Relaxed surfaces of Ca3Pd2AsP2 (Cmcm)

Miller indices refer to the conventional cell with roughly a = 4.2 Å, b = 10.6 Å, c = 14.9 Å. A slab's termination, or an adsorbate's site, needn't be the most stable one. Unless it was free, the lattice is the bulk crystal's, which may come from another functional.

A (001) slab (2 As, 6 Ca, 4 P and 4 Pd atoms), relaxed in RPBE with the first 11 atoms held:
16
Lattice="4.2308 0 0 2.1154 5.4152 0 0 0 28.1177" pbc="T T F"
Pd 2.115 1.271 6.395
P 4.231 0.43 6.692
Ca 4.231 3.648 6.689
P 2.115 4.715 8.746
Ca 2.115 1.591 9.396
Pd 4.231 3.93 9.669
As 4.231 2.337 11.762
Ca 2.115 4.649 11.762
Pd 4.231 3.93 13.856
Ca 2.115 1.591 14.129
P 2.115 4.634 14.754
P 4.231 0.786 16.353
Ca 4.231 3.845 17.037
Pd 2.115 1.483 17.252
As 2.115 3.062 19.272
Ca 4.231 0.859 19.415

A (001) slab with H added as an adsorbate (4 As, 12 Ca, 1 H, 8 P and 8 Pd atoms), relaxed in RPBE with the first 22 atoms held:
33
Lattice="2.1154 5.4152 0 -6.3462 5.4152 0 0 0 28.1177" pbc="T T F"
Ca 0 0.858 6.191
Ca -2.115 6.274 6.191
As -2.115 3.061 6.338
As -4.231 8.477 6.338
Pd -4.231 6.897 8.357
Pd 0 6.897 8.357
Ca -4.231 3.842 8.579
Ca 0 3.842 8.579
P 0 0.781 9.252
P -2.115 6.197 9.252
P -2.115 4.634 10.863
P -4.231 10.049 10.863
Ca -4.231 7.006 11.489
Ca 0 7.006 11.489
Pd -4.231 3.93 11.762
Pd 0 3.93 11.762
As 0 2.337 13.856
Ca -2.115 4.649 13.856
As -2.115 7.752 13.856
Ca -4.231 10.064 13.856
Pd -4.231 3.93 15.949
Pd 0 3.93 15.949
Ca 0.011 7.018 16.19
Ca -4.229 7.008 16.257
P -4.238 10.113 16.825
P -2.109 4.654 16.878
P 0.062 0.727 18.55
P -2.18 5.956 18.715
Ca 0.117 3.721 18.998
Ca -4.359 3.774 19.016
Pd -0.013 6.655 19.125
Pd -4.213 6.887 19.356
H -4.239 8.437 20.198

A (001) slab with H added as an adsorbate (4 As, 12 Ca, 1 H, 8 P and 8 Pd atoms), relaxed in RPBE with the first 22 atoms held:
33
Lattice="2.1154 5.4152 0 -6.3462 5.4152 0 0 0 28.1177" pbc="T T F"
Ca 0 0.858 6.191
Ca -2.115 6.274 6.191
As -2.115 3.061 6.338
As -4.231 8.477 6.338
Pd -4.231 6.897 8.357
Pd 0 6.897 8.357
Ca -4.231 3.842 8.579
Ca 0 3.842 8.579
P 0 0.781 9.252
P -2.115 6.197 9.252
P -2.115 4.634 10.863
P -4.231 10.049 10.863
Ca -4.231 7.006 11.489
Ca 0 7.006 11.489
Pd -4.231 3.93 11.762
Pd 0 3.93 11.762
As 0 2.337 13.856
Ca -2.115 4.649 13.856
As -2.115 7.752 13.856
Ca -4.231 10.064 13.856
Pd -4.231 3.93 15.949
Pd 0 3.93 15.949
Ca -4.177 7.021 16.309
Ca -0.051 7.044 16.304
P -4.232 10.152 16.848
P -2.118 4.733 16.874
P -0.031 0.862 18.526
Ca -0.139 3.897 18.918
Ca -4.051 4.098 19.004
Pd 0.009 6.803 19.402
Pd -4.321 6.942 19.357
P -2.163 6.834 20.255
H -2.182 7.154 21.657

A (001) slab with CO added as an adsorbate (4 As, 1 C, 12 Ca, 1 O, 8 P and 8 Pd atoms), relaxed in RPBE with the first 22 atoms held:
34
Lattice="2.1154 5.4152 0 -6.3462 5.4152 0 0 0 28.1177" pbc="T T F"
Ca 0 0.858 6.191
Ca -2.115 6.274 6.191
As -2.115 3.061 6.338
As -4.231 8.477 6.338
Pd -4.231 6.897 8.357
Pd 0 6.897 8.357
Ca -4.231 3.842 8.579
Ca 0 3.842 8.579
P 0 0.781 9.252
P -2.115 6.197 9.252
P -2.115 4.634 10.863
P -4.231 10.049 10.863
Ca -4.231 7.006 11.489
Ca 0 7.006 11.489
Pd -4.231 3.93 11.762
Pd 0 3.93 11.762
As 0 2.337 13.856
Ca -2.115 4.649 13.856
As -2.115 7.752 13.856
Ca -4.231 10.064 13.856
Pd -4.231 3.93 15.949
Pd 0 3.93 15.949
Ca 0.004 7.017 16.182
Ca -4.229 7.001 16.285
P -2.124 4.695 16.856
P -4.226 10.069 16.866
P 0.098 0.668 18.65
P -2.203 5.979 18.763
Ca -0.016 3.689 18.933
Ca -4.244 3.748 18.956
Pd -0.002 6.638 19.079
Pd -4.232 6.933 19.638
C -4.221 7.996 21.221
O -4.203 8.495 22.276

A (001) slab (4 As, 12 Ca, 8 P and 8 Pd atoms), relaxed in RPBE with the first 22 atoms held:
32
Lattice="2.1154 5.4152 0 -6.3462 5.4152 0 0 0 28.1177" pbc="T T F"
Ca 0 0.858 6.191
Ca -2.115 6.274 6.191
As -2.115 3.061 6.338
As -4.231 8.477 6.338
Pd -4.231 6.897 8.357
Pd 0 6.897 8.357
Ca -4.231 3.842 8.579
Ca 0 3.842 8.579
P 0 0.781 9.252
P -2.115 6.197 9.252
P -2.115 4.634 10.863
P -4.231 10.049 10.863
Ca -4.231 7.006 11.489
Ca 0 7.006 11.489
Pd -4.231 3.93 11.762
Pd 0 3.93 11.762
As 0 2.337 13.856
Ca -2.115 4.649 13.856
As -2.115 7.752 13.856
Ca -4.231 10.064 13.856
Pd -4.231 3.93 15.949
Pd 0 3.93 15.949
Ca -4.234 7.013 16.226
Ca 0.004 7.012 16.213
P -2.116 4.715 16.867
P -4.23 10.114 16.88
P -0.002 0.41 18.935
Ca -4.231 3.632 18.926
Ca 0.001 3.629 18.922
P -2.113 5.811 18.942
Pd -4.229 6.667 19.23
Pd -0.002 6.676 19.218
